Relaxed structures: F-43m ZnSe(110) on Fm-3m K2O(111)

4 cells of ZnSe(110) on 5 of K2O(111), with [1-10] along [1-21]; the film is strained by −0.9% and −2.9% in the plane and +1.2% along its normal. The learned potential PET-MAD placed the film on the substrate, for up to three pairs of terminations. DFT then relaxed up to 6 Å on each side of the interface, with the rest of the substrate held and the rest of the film rigid, and the same atoms of each slab alone.

The interface (50 K, 25 O, 40 Se and 40 Zn atoms), relaxed in r2SCAN+rVV10:
155
Lattice="0 7.7545 0 -11.1926 -3.8772 0 0 0 51.2" pbc="T T F"
K -8.953 -2.593 6.59
K -11.191 1.284 6.59
K -6.714 1.284 6.59
K -2.237 1.284 6.59
K -4.475 5.161 6.59
O -6.715 -1.298 7.637
O -8.954 2.579 7.637
O -4.477 2.579 7.637
O 0 2.579 7.637
O -2.238 6.456 7.637
K -8.951 -0.004 8.544
K -4.474 -0.004 8.544
K -11.19 3.873 8.544
K -6.713 3.873 8.544
K -2.235 3.873 8.544
K -6.718 -1.296 10.369
K -8.957 2.581 10.369
K -4.479 2.581 10.369
K -0.002 2.581 10.369
K -2.241 6.459 10.369
O -8.951 -0.002 11.283
O -4.474 -0.002 11.283
O -11.19 3.875 11.283
O -6.713 3.875 11.283
O -2.236 3.875 11.283
K -8.954 -2.585 12.179
K -6.716 1.292 12.179
K -2.239 1.292 12.179
K -4.477 5.17 12.179
K 0 5.17 12.179
K -8.954 0 14.007
K -4.477 0 14.007
K 0 0 14.007
K -6.716 3.877 14.007
K -2.239 3.877 14.007
O -8.954 -2.585 14.92
O -6.716 1.292 14.92
O -2.239 1.292 14.92
O -4.477 5.17 14.92
O 0 5.17 14.92
K -6.716 -1.292 15.834
K -8.954 2.585 15.834
K -4.477 2.585 15.834
K 0 2.585 15.834
K -2.239 6.462 15.834
K -8.954 -2.585 17.662
K -6.716 1.292 17.662
K -2.239 1.292 17.662
K -4.477 5.17 17.662
K 0 5.17 17.662
O -6.72 -1.294 18.559
O -8.949 2.586 18.563
O -4.474 2.594 18.564
O -0.004 2.593 18.56
O -2.237 6.456 18.559
K -8.946 0.012 19.493
K -4.476 0 19.483
K -6.721 3.877 19.479
K -2.241 3.89 19.489
K -0.001 7.749 19.474
K -6.72 -1.316 21.331
K -8.953 2.623 21.348
K -4.472 2.614 21.323
K -0.004 2.585 21.297
K -2.24 6.473 21.345
O -8.949 -0.001 22.188
O -4.462 0.013 22.154
O -0.002 0.034 22.153
O -6.726 3.893 22.188
O -2.243 3.887 22.216
K -6.672 1.269 23.144
K -11.159 1.257 23.182
K -2.235 1.313 23.216
K -9.033 -2.535 23.292
K -4.504 5.176 23.281
Se -0.442 2.764 26.049
Se -6.068 -1.096 26.055
Se -6.029 2.775 26.081
Se -0.457 6.669 26.084
Zn -7.214 4.707 26.731
Zn -1.637 4.707 26.687
Zn -7.228 0.846 26.754
Zn -1.608 0.847 26.794
Zn -10.44 -1.119 28.177
Zn -4.849 -1.12 28.17
Zn -10.45 2.759 28.2
Zn -4.846 2.76 28.204
Se -8.981 -3.058 28.317
Se -8.99 0.824 28.332
Se -3.392 0.821 28.34
Se -3.384 4.699 28.303
Se -6.15 -1.115 30.273
Zn -7.602 0.821 30.349
Se -6.159 2.765 30.287
Se -0.557 2.766 30.274
Zn -7.606 4.706 30.344
Zn -2.015 4.701 30.336
Se -0.562 6.638 30.288
Zn -2.002 0.826 30.355
Se -8.981 -3.052 32.334
Zn -10.419 -1.114 32.334
Zn -4.823 -1.114 32.334
Se -8.981 0.825 32.334
Se -3.384 0.825 32.334
Zn -10.419 2.764 32.334
Zn -4.823 2.764 32.334
Se -3.384 4.702 32.334
Se -6.182 -1.114 34.354
Zn -7.621 0.825 34.354
Zn -2.025 0.825 34.354
Se -6.182 2.764 34.354
Se -0.586 2.764 34.354
Zn -7.621 4.702 34.354
Zn -2.025 4.702 34.354
Se -0.586 6.641 34.354
Se -8.981 -3.052 36.374
Zn -10.419 -1.114 36.374
Zn -4.823 -1.114 36.374
Se -8.981 0.825 36.374
Se -3.384 0.825 36.374
Zn -10.419 2.764 36.374
Zn -4.823 2.764 36.374
Se -3.384 4.702 36.374
Se -6.182 -1.114 38.394
Zn -7.621 0.825 38.394
Zn -2.025 0.825 38.394
Se -6.182 2.764 38.394
Se -0.586 2.764 38.394
Zn -7.621 4.702 38.394
Zn -2.025 4.702 38.394
Se -0.586 6.641 38.394
Se -8.96 -3.047 40.433
Zn -10.406 -1.108 40.382
Zn -4.81 -1.108 40.382
Se -8.96 0.83 40.433
Se -3.364 0.83 40.433
Zn -10.406 2.769 40.382
Zn -4.81 2.769 40.382
Se -3.364 4.707 40.433
Se -6.191 -1.105 42.393
Se -6.191 2.772 42.393
Se -0.595 2.772 42.393
Se -0.595 6.649 42.393
Zn -7.643 0.834 42.523
Zn -2.047 0.834 42.523
Zn -7.643 4.711 42.523
Zn -2.047 4.711 42.523
Zn -10.008 -1.106 43.965
Zn -4.412 -1.105 43.965
Zn -10.008 2.772 43.965
Zn -4.412 2.772 43.965
Se -8.848 -3.045 44.626
Se -8.848 0.833 44.626
Se -3.252 0.833 44.626
Se -3.252 4.71 44.626

The strained slab of F-43m ZnSe(110) alone (40 Se and 40 Zn atoms), relaxed in r2SCAN+rVV10:
80
Lattice="0 7.7545 0 -11.1926 -3.8772 0 0 0 32" pbc="T T F"
Se -6.047 -1.111 6.736
Se -6.048 2.766 6.736
Se -0.451 2.765 6.736
Se -0.452 6.642 6.736
Zn -7.207 0.829 7.398
Zn -1.611 0.826 7.398
Zn -7.208 4.705 7.398
Zn -1.611 4.704 7.397
Zn -10.439 -1.112 8.841
Zn -4.843 -1.111 8.841
Zn -10.44 2.766 8.841
Zn -4.843 2.766 8.841
Se -8.987 -3.051 8.971
Se -8.987 0.827 8.971
Se -3.39 0.827 8.971
Se -3.39 4.705 8.971
Se -6.16 -1.114 10.932
Se -6.161 2.764 10.932
Se -0.564 2.763 10.932
Se -0.565 6.639 10.931
Zn -7.606 0.825 10.982
Zn -2.009 0.824 10.982
Zn -7.606 4.703 10.982
Zn -2.01 4.702 10.982
Se -8.981 -3.058 12.972
Zn -10.42 -1.119 12.972
Zn -4.823 -1.119 12.972
Se -8.981 0.819 12.972
Se -3.385 0.819 12.972
Zn -10.42 2.758 12.972
Zn -4.823 2.758 12.972
Se -3.385 4.696 12.972
Se -6.183 -1.119 14.992
Zn -7.622 0.819 14.992
Zn -2.025 0.819 14.992
Se -6.183 2.758 14.992
Se -0.587 2.758 14.992
Zn -7.622 4.697 14.992
Zn -2.025 4.697 14.992
Se -0.587 6.635 14.992
Se -8.981 -3.058 17.012
Zn -10.42 -1.119 17.012
Zn -4.823 -1.119 17.012
Se -8.981 0.819 17.012
Se -3.385 0.819 17.012
Zn -10.42 2.758 17.012
Zn -4.823 2.758 17.012
Se -3.385 4.696 17.012
Se -6.183 -1.119 19.031
Zn -7.622 0.819 19.031
Zn -2.025 0.819 19.031
Se -6.183 2.758 19.031
Se -0.587 2.758 19.031
Zn -7.622 4.697 19.031
Zn -2.025 4.697 19.031
Se -0.587 6.635 19.031
Zn -10.406 -1.114 21.02
Zn -4.81 -1.114 21.02
Zn -10.406 2.763 21.02
Zn -4.81 2.763 21.02
Se -8.961 -3.053 21.071
Se -8.961 0.824 21.071
Se -3.365 0.824 21.071
Se -3.365 4.701 21.071
Se -6.191 -1.111 23.031
Se -6.191 2.766 23.031
Se -0.595 2.766 23.031
Se -0.595 6.643 23.031
Zn -7.644 0.828 23.16
Zn -2.047 0.828 23.16
Zn -7.644 4.705 23.16
Zn -2.047 4.705 23.16
Zn -10.009 -1.111 24.603
Zn -4.412 -1.111 24.603
Zn -10.009 2.766 24.603
Zn -4.412 2.766 24.603
Se -8.849 -3.05 25.264
Se -8.849 0.827 25.264
Se -3.252 0.827 25.264
Se -3.252 4.704 25.264
